Relaxed structures: amorphous Si57B30Ca13 oxide

A learned potential made each cell by melting and quenching, and DFT then relaxed it at 0 K.

A cell of the glass, with its volume free (B12Ca5O65Si21), relaxed in r2SCAN+rVV10:
103
Lattice="11.5167 0 0 0 11.5167 0 0 0 11.5167" pbc="T T T"
O 5.384 7.321 0.307
B 4.489 8.333 0.439
Si 8.496 9.998 0.377
Si 10.926 1.571 0.537
B 2.271 9.065 0.614
O 9.45 4.631 0.853
Ca 3.84 3.56 0.976
O 7.597 6.346 1.044
O 3.257 8.151 1.018
O 9.427 1.42 1.182
O 7.584 11.012 1.242
Si 7.819 1.101 1.282
O 10.053 7.22 1.363
O 9.703 9.546 1.384
O 1.638 9.877 1.481
O 0.57 1.629 1.647
O 5.971 3.992 1.695
Si 9.054 5.967 1.672
B 9.902 8.388 2.093
O 7.093 1.736 2.558
B 1.408 9.879 2.839
Si 6.125 3.014 2.941
Si 0.863 1.245 3.188
O 4.58 2.494 3.172
O 2.791 4.485 3.176
O 8.959 5.865 3.275
O 0.957 11.135 3.352
O 9.89 8.339 3.473
O 2.21 1.908 3.696
O 1.399 8.835 3.658
Si 3.26 3.128 3.901
Ca 1.775 6.524 3.953
O 11.172 1.807 4.073
O 6.616 3.701 4.3
Si 9.828 6.835 4.295
O 8.808 2.883 4.46
O 11.285 6.312 4.542
O 9.329 0.217 4.837
Si 9.826 1.766 4.955
Ca 11.353 10.095 5.063
B 7.65 3.331 5.156
O 7.522 10.161 5.334
O 3.567 3.277 5.486
O 8.967 7.1 5.649
B 8.605 11.007 5.836
B 6.807 10.771 6.326
O 3.949 5.715 6.439
O 2.093 7.158 6.441
O 10.18 2.027 6.534
O 7.551 3.358 6.457
B 3.47 6.972 6.624
O 9.583 10.243 6.616
Si 3.316 4.224 6.736
O 0.431 11.466 6.7
O 7.659 0.253 6.805
O 4.219 8.055 6.884
O 11.443 8.555 6.903
O 5.64 10.29 6.855
O 1.731 4.43 7.019
O 6.791 7.85 6.982
Si 8.288 7.261 7.092
Si 11.312 1.193 7.405
Si 5.558 8.773 7.422
Si 1.112 7.717 7.626
B 0.815 3.669 7.691
Si 10.224 9.307 7.727
O 0.92 2.32 7.769
O 8.191 5.885 7.925
Ca 8.199 2.287 8.135
O 3.942 3.639 8.089
O 9.137 8.199 8.119
O 11.307 4.295 8.354
O 1.994 8.718 8.497
O 6.225 4.835 8.565
O 0.461 6.594 8.562
O 10.304 0.895 8.742
B 7.207 5.707 8.843
B 11.353 5.483 9.04
O 5.518 8.918 9.048
O 10.878 9.923 9.079
Si 5.083 3.86 9.189
O 5.929 2.446 9.377
O 3.374 10.363 9.433
B 2.397 9.406 9.59
Si 10.386 11.244 9.88
O 5.81 11.436 9.943
O 8.75 3.705 9.999
Si 4.891 10.127 9.957
O 7.185 6.402 10.059
O 10.799 5.472 10.287
Si 5.683 1.389 10.645
O 4.689 4.413 10.62
O 8.978 10.813 10.568
O 1.903 9.088 10.817
Si 10.004 4.152 10.867
O 11.284 0.301 11.09
O 11.038 2.941 11.196
O 7.116 1.707 11.446
Ca 6.993 4.194 11.361
Si 6.951 7.279 11.401
O 7.65 8.719 11.386
O 4.414 1.665 11.512
O 4.789 9.581 11.479

A cell of the glass, with its volume free (B10Ca5O62Si21), relaxed in r2SCAN+rVV10:
98
Lattice="11.0553 0 0 0 11.0553 0 0 0 11.0553" pbc="T T T"
O 8.963 10.093 0.008
B 3.993 9.427 0.064
O 2.786 5.532 0.157
O 8.145 3.337 0.563
Ca 5.075 4.523 0.658
Si 1.583 6.487 0.726
O 4.52 8.483 0.781
Ca 6.846 0.75 0.935
O 8.792 5.863 0.965
B 8.606 9.447 1.21
O 0.413 5.611 1.354
O 7.366 9.667 1.666
O 5.596 2.633 1.812
O 2.11 7.569 1.758
O 9.532 8.625 1.847
B 8.633 3.161 1.983
Si 9.998 5.42 1.993
O 8.734 1.669 2.149
O 9.899 3.831 2.179
O 3.092 1.493 2.519
O 4.974 5.858 2.471
Ca 5.786 8.193 2.534
O 2.347 10.031 2.533
B 2.052 2.332 2.788
O 2.268 3.69 2.899
O 7.695 3.685 2.94
Si 1.935 8.552 2.992
O 0.839 1.796 3.128
Si 6.284 2.963 3.223
O 9.868 6.409 3.274
Si 9.982 8.025 3.281
Si 3.142 0.1 3.367
B 9.16 1.218 3.36
O 4.729 10.659 3.393
O 0.439 8.505 3.589
O 9.191 10.926 3.61
B 1.498 4.466 3.747
O 1.785 5.786 3.855
O 6.525 1.492 3.977
Si 5.324 5.592 4.014
O 2.996 8.055 4.143
O 5.577 3.981 4.301
Si 5.873 0.09 4.446
O 9.591 2.07 4.355
O 6.387 6.714 4.441
Si 0.1 2.369 4.479
O 0.511 3.951 4.54
O 6.943 9.941 4.509
O 9.073 8.505 4.562
Si 8.557 10.035 4.797
O 2.581 0.231 4.855
Si 2.686 6.639 4.878
O 4.043 5.788 5.14
O 0.754 1.629 5.745
O 3.838 2.146 5.683
O 5.334 0.275 5.956
Si 2.346 1.377 6.094
O 1.879 6.879 6.233
O 8.881 10.629 6.247
B 4.832 1.472 6.346
Ca 7.454 6.975 6.339
Ca 4.199 4.239 7.045
O 2.215 2.957 7.197
O 2.666 0.411 7.398
O 5.352 2.109 7.438
O 6.142 5.283 7.419
O 7.537 8.788 7.532
O 8.653 5.219 7.695
Si 8.271 10.169 7.718
O 10.697 3.474 7.848
Si 1.48 6.863 7.787
O 0.044 6.122 7.965
O 7.346 0.401 8.194
O 1.44 8.392 8.317
Si 1.083 2.925 8.36
Si 7.227 4.679 8.388
Si 10.12 4.901 8.358
Si 6.515 1.711 8.521
O 2.671 5.978 8.485
O 7.392 3.057 8.572
B 2.389 0.874 8.657
O 9.526 10.143 8.76
O 1.139 1.403 8.938
O 4.241 4.181 9.535
O 3.38 0.984 9.579
O 1.517 3.929 9.572
Si 2.829 4.872 9.703
O 5.722 1.425 9.937
O 9.799 4.736 9.933
Si 1.388 8.775 9.909
O 7.196 5.182 9.971
B 4.548 0.654 10.137
B 9.909 9.985 10.053
O 0.178 9.754 10.331
O 2.793 9.393 10.383
O 1.017 7.306 10.518
Si 8.49 4.738 10.888
O 4.728 10.682 11.005

A cell of the glass, with its volume free (B12Ca4O64Si21), relaxed in r2SCAN+rVV10:
101
Lattice="11.2461 0 0 0 11.2461 0 0 0 11.2461" pbc="T T T"
Si 2.334 1.786 0.264
O 1.68 3.267 0.274
O 2.74 5.768 0.296
O 5.369 5.54 0.432
O 0.573 8.155 0.596
Ca 11.058 10.656 1.001
Si 4.028 6.154 1.188
O 5.685 10.426 1.385
O 4.158 7.683 1.462
O 3.219 1.494 1.61
O 7.919 9.892 1.971
Si 0.402 8.292 2.252
B 6.577 9.999 2.289
O 10.127 8.899 2.385
Ca 3.808 9.505 2.422
O 3.775 5.185 2.491
O 1.497 9.395 2.618
O 0.547 6.784 2.822
O 9.738 11.207 2.803
B 2.781 1.687 2.897
B 9.084 9.818 2.892
O 8.179 3.667 3.047
O 1.431 1.762 3.074
B 8.241 5.032 3.144
O 0.363 4.116 3.165
O 9.447 5.664 3.196
O 7.102 5.792 3.197
B 9.302 1.106 3.398
O 7.942 1.379 3.501
B 7.379 2.639 3.483
Si 11.02 5.572 3.545
O 6.103 9.596 3.564
O 6.071 2.809 3.817
B 4.152 5.295 3.774
O 3.677 1.685 3.924
O 10.193 2.007 3.896
Si 0.405 2.684 3.935
O 8.666 9.531 4.232
O 4.796 6.424 4.253
Si 4.665 2.78 4.619
O 3.957 4.223 4.594
Si 6.38 6.287 4.563
Si 7.183 9.215 4.76
O 0.049 5.748 5.123
O 7.001 7.647 5.126
O 0.913 2.85 5.445
O 0.024 10.741 5.382
O 6.587 5.096 5.637
O 0.552 8.194 5.93
O 6.784 10.053 6.067
O 4.86 2.444 6.168
Si 0.984 9.699 6.204
O 2.601 9.879 6.171
Si 0.398 6.654 6.388
O 8.755 4.64 6.48
B 7.39 4.709 6.65
Si 10.487 11.214 6.78
O 10.502 1.537 7.016
Si 0.551 2.569 7.012
O 6.92 1.152 7.105
O 1.802 6.222 7.075
O 9.034 10.676 7.073
O 4.805 8.568 7.171
Si 3.868 9.906 7.193
O 4.429 0.145 7.265
Si 5.363 1.499 7.346
Si 7.435 10.843 7.339
O 10.434 6.423 7.449
O 11.12 3.927 7.603
Si 9.864 4.907 7.66
O 0.391 10.308 7.665
O 1.72 1.928 7.84
O 6.821 4.421 7.862
Si 2.15 6.227 8.651
Si 4.4 8.177 8.74
O 5.162 2.204 8.789
O 3.67 6.762 8.83
O 3.355 9.515 8.769
O 6.98 10.413 8.778
Ca 1.923 0.182 9.055
O 9.094 4.793 9.088
Si 7.494 4.979 9.234
O 2.001 4.764 9.329
O 7.062 6.533 9.282
O 1.154 7.279 9.414
O 5.553 8.266 9.845
B 4.432 2.444 9.896
B 6.798 7.676 9.95
O 3.411 1.59 10.256
O 9.861 7.481 10.286
O 6.895 4.183 10.496
B 9.115 8.596 10.587
Si 0.133 7.11 10.681
O 7.712 8.35 10.698
O 4.641 3.479 10.766
O 9.515 9.853 10.782
Si 1.66 4.763 10.934
Ca 7.226 10.55 10.942
B 5.626 4.413 10.992
O 0.228 5.535 11.137
O 1.262 0.655 11.165

A cell of the glass, with its volume free (B10Ca5O62Si21), relaxed in r2SCAN+rVV10:
98
Lattice="11.1447 0 0 0 11.1447 0 0 0 11.1447" pbc="T T T"
Si 2.793 9.043 0.167
Si 1.55 3.722 0.415
O 0.707 5.095 0.475
O 6.647 9.303 0.467
O 8.829 3.701 0.56
O 10.938 7.692 0.702
O 4.181 8.455 0.655
O 5.744 4.59 0.833
Si 5.736 8.018 0.791
Si 10.683 6.136 0.866
Ca 1.091 0.69 1.005
Si 5.755 2.932 1.001
O 1.83 9.271 1.481
O 4.4 2.512 1.806
O 1.841 3.082 1.918
O 6.959 2.637 2.095
Si 8.476 3.153 2.053
O 5.939 7.496 2.286
O 9.51 1.978 2.425
O 10.421 5.884 2.463
Ca 10.244 8.717 2.618
Si 3.249 3.099 2.746
O 8.289 7.856 2.666
O 10.92 10.987 2.677
B 2.02 9.524 2.8
B 7.121 7.359 3.023
O 8.684 4.366 3.116
O 3.571 4.587 3.339
O 2.879 10.468 3.32
Si 9.826 0.736 3.428
B 9.538 5.402 3.379
O 8.469 10.934 3.632
O 1.326 8.937 3.867
O 3.067 2.063 3.996
O 6.935 6.597 4.183
O 9.493 5.993 4.621
Si 2.357 9.93 4.83
O 10.191 1.316 4.913
Si 3.848 4.869 4.921
Si 7.586 10.825 4.993
O 6.517 0.916 5.065
O 5.406 4.565 5.224
O 6.768 9.44 5.183
B 3.353 2.421 5.279
Si 8.033 6.207 5.304
O 3.388 6.326 5.401
O 3.492 8.996 5.462
O 3.042 3.687 5.706
O 1.752 11.009 5.796
B 6.427 4.166 6.023
O 4.141 1.589 6.06
O 7.575 4.869 6.115
O 8.609 10.916 6.247
Si 5.727 1.534 6.33
Si 3.804 7.633 6.274
O 8.056 7.43 6.382
Si 6.768 8.407 6.448
Si 9.776 0.912 6.459
O 5.398 7.561 6.506
O 6.33 2.987 6.757
B 1.323 0.216 7.146
O 11.014 0.16 7.241
O 1.687 1.664 7.475
O 9.264 2.052 7.45
O 6.054 0.659 7.658
O 3.01 7.715 7.653
O 6.849 9.239 7.838
B 2.736 2.124 8.235
O 1.912 10.493 8.18
O 2.979 3.451 8.356
O 0.394 7.432 8.402
Si 6.03 10.43 8.53
Si 1.909 7.261 8.759
O 4.504 9.992 8.797
O 3.501 1.272 8.993
Ca 10.915 1.789 9.01
Ca 7.434 2.223 9.114
Si 3.157 10.847 9.124
O 2.395 5.783 9.165
O 4.944 4.958 9.397
Si 3.366 4.558 9.456
O 6.869 10.843 9.837
Ca 10.633 8.707 9.876
O 7.513 4.79 10.032
O 2.118 8.191 10.144
O 9.091 1.264 10.26
O 10.932 10.927 10.538
B 9.595 0.095 10.629
Si 6.027 5.302 10.558
O 5.969 2.287 10.732
O 2.847 10.581 10.724
O 0.862 2.521 10.781
O 6.069 6.902 10.803
B 8.581 4.796 10.93
B 7.418 10.094 10.856
O 3.022 4.067 10.96
O 9.388 5.873 11.011
O 8.782 10.125 11.039

A cell of the glass, with its volume free (B12Ca5O65Si21), relaxed in r2SCAN+rVV10:
103
Lattice="11.0832 0 0 0 11.0832 0 0 0 11.0832" pbc="T T T"
B 3.253 3.433 0.161
Si 5.211 6.738 0.345
O 0.131 0.721 0.356
O 9.411 6.841 0.351
O 3.176 0.3 0.508
B 5.66 3.837 0.456
O 2.667 4.628 0.46
O 0.507 5.979 0.472
O 4.426 3.061 0.743
B 10.701 6.985 0.707
Ca 5.421 0.904 0.846
O 5.537 5.227 0.761
Si 1.627 8.53 1.191
O 6.638 3.011 1.27
Si 1.842 5.659 1.332
O 0.01 8.138 1.402
O 7.183 8.844 1.402
B 7.661 2.321 1.741
O 5.006 7.606 1.735
O 2.385 7.167 1.762
B 2.902 10.977 1.848
O 7.44 0.933 1.943
O 1.976 9.838 2.023
O 8.886 2.836 2.105
Ca 10.997 1.064 2.427
O 4.267 10.555 2.402
Si 6.084 8.481 2.645
O 2.415 0.993 2.677
O 1.585 5.081 2.826
O 10.306 5.032 2.913
Ca 9.127 8.325 2.958
B 0.436 4.285 3.078
O 7.657 5.001 3.053
O 9.403 10.573 3.084
Si 8.992 4.11 3.158
Si 7.924 0.038 3.263
O 0.452 3.014 3.329
O 6.857 7.342 3.635
O 6.904 9.867 3.561
B 4.136 9.985 3.657
O 4.992 5.431 3.833
O 4.799 8.8 3.891
Si 6.52 5.715 3.984
Ca 3.233 6.676 3.966
Si 2.407 0.799 4.286
O 7.699 1.089 4.492
O 9.071 3.427 4.603
O 3.348 10.562 4.609
O 0.838 0.493 4.653
O 2.943 2.015 5.202
O 8.857 8.067 5.252
Si 8.492 2.171 5.413
O 6.974 5.433 5.561
Ca 6.69 8.725 5.604
O 2.039 6.962 5.737
O 9.738 1.38 6.041
Si 0.166 0.857 6.112
B 2.345 2.443 6.38
O 7.447 2.829 6.435
Si 6.717 4.27 6.684
Si 9.172 7.471 6.702
O 1.13 1.962 6.765
O 5.165 3.877 6.78
O 9.517 5.893 6.771
O 0.199 10.559 6.912
B 3.911 4.278 7.087
O 2.923 3.337 7.189
Si 2.115 6.35 7.189
O 3.584 5.573 7.31
O 10.391 8.19 7.515
O 0.886 5.342 7.577
O 7.773 7.903 7.588
O 8.792 10.223 7.811
Si 10.421 5.188 7.938
Si 10.365 9.746 7.938
O 10.073 3.623 8.069
O 7.248 4.77 8.125
O 6.222 9.936 8.2
O 2.148 7.377 8.453
Si 7.701 9.272 8.55
B 9.629 2.587 8.855
O 10.383 1.475 9.004
O 3.927 9.121 9.044
O 1.717 0.442 9.301
O 10.011 5.948 9.33
O 4.412 0.601 9.448
O 8.386 2.678 9.446
Si 5.08 10.174 9.371
Si 7.43 4.007 9.544
O 10.786 10.005 9.461
Si 2.996 7.954 9.661
Si 0.173 0.429 9.907
Si 2.942 0.996 10.14
O 6.009 3.592 10.149
O 7.959 9.149 10.123
O 2.685 2.593 10.334
B 9.169 5.924 10.396
O 3.865 6.86 10.488
O 8.159 5.052 10.562
O 6.35 7.536 10.61
O 1.965 8.642 10.72
O 5.807 9.956 10.81
B 6.873 8.807 11.035

A cell of the glass, with its volume free (B10Ca5O62Si21), relaxed in r2SCAN+rVV10:
98
Lattice="11.1723 0 0 0 11.1723 0 0 0 11.1723" pbc="T T T"
Si 4.212 1.968 0.326
Si 7.684 8.58 0.311
O 3.563 0.443 0.413
O 9.283 8.355 0.534
Si 7.526 0.331 0.621
O 8.976 0.163 1.343
O 2.363 9.294 1.262
O 6.415 0.752 1.646
Si 3.287 10.554 1.637
O 6.952 8.4 1.734
O 4.515 2.616 1.797
B 1.671 8.423 2.1
O 4.679 9.896 2.108
O 11.155 1.167 2.191
O 4.741 7.205 2.335
O 3.407 4.981 2.388
O 0.406 8.827 2.449
O 1.959 2.827 2.5
Si 5.55 8.578 2.485
Si 9.742 0.537 2.681
O 2.179 7.298 2.656
O 2.527 0.278 2.811
Si 3.449 3.439 2.797
Si 1.347 1.424 2.975
Si 3.507 6.443 3.1
O 8.809 1.602 3.531
Ca 6.096 1.818 3.48
O 10.044 10.494 3.693
Si 10.936 9.149 3.886
O 5.918 8.796 4.056
O 3.949 3.03 4.262
O 9.899 7.99 4.372
O 1.035 1.416 4.579
B 8.867 2.496 4.586
O 3.76 6.274 4.659
O 7.623 3.069 4.826
O 5.322 0.226 4.851
O 0.922 9.34 4.999
O 3.544 9.446 4.962
Si 5.144 9.835 5.077
O 10.011 2.795 5.246
Ca 3.288 1.132 5.36
O 5.969 4.619 5.63
Ca 5.697 6.919 5.72
B 7.132 4.008 5.781
Si 0.072 1.89 5.853
Si 9.486 7.933 5.931
Si 2.226 9.447 5.98
O 8.267 6.857 6.21
Ca 3.762 4.539 6.384
O 5.768 9.187 6.419
O 9.154 9.435 6.404
O 10.516 0.58 6.467
O 1.031 2.756 6.789
O 7.978 4.267 6.829
O 10.75 7.377 6.77
O 2.323 10.833 6.763
O 7.901 0.452 6.947
O 2.29 8.222 7.04
Si 9.325 10.871 7.123
O 3.375 2.209 7.262
Si 8.183 5.723 7.46
O 4.293 6.581 7.487
B 6.852 0.674 7.8
B 2.131 2.61 7.816
B 5.718 9.476 7.847
Si 3.497 7.822 8.087
O 5.863 10.945 8.08
O 9.572 5.597 8.249
Si 10.646 6.795 8.267
O 7.01 6.31 8.39
O 4.365 9.201 8.353
O 6.757 1.887 8.451
O 2.357 3.929 8.49
O 6.727 8.696 8.493
Ca 3.52 0.269 8.586
O 9.656 10.641 8.682
O 1.611 1.604 8.844
O 0.865 6.262 8.805
B 6.934 7.518 9.097
O 10.059 7.941 9.246
O 2.884 7.626 9.602
B 0.579 1.971 9.701
B 10.472 10.992 9.717
B 6.591 1.773 9.813
O 10.747 1.12 9.984
Si 2.081 3.9 10.093
Si 1.673 6.726 10.134
O 5.322 1.902 10.33
O 0.609 3.205 10.296
O 7.156 7.452 10.449
O 10.992 10.029 10.546
O 7.655 1.431 10.578
Si 10.539 8.478 10.702
O 2.162 5.352 10.808
O 3.119 2.954 10.883
O 7.341 10.083 10.994
O 0.657 7.557 11.112
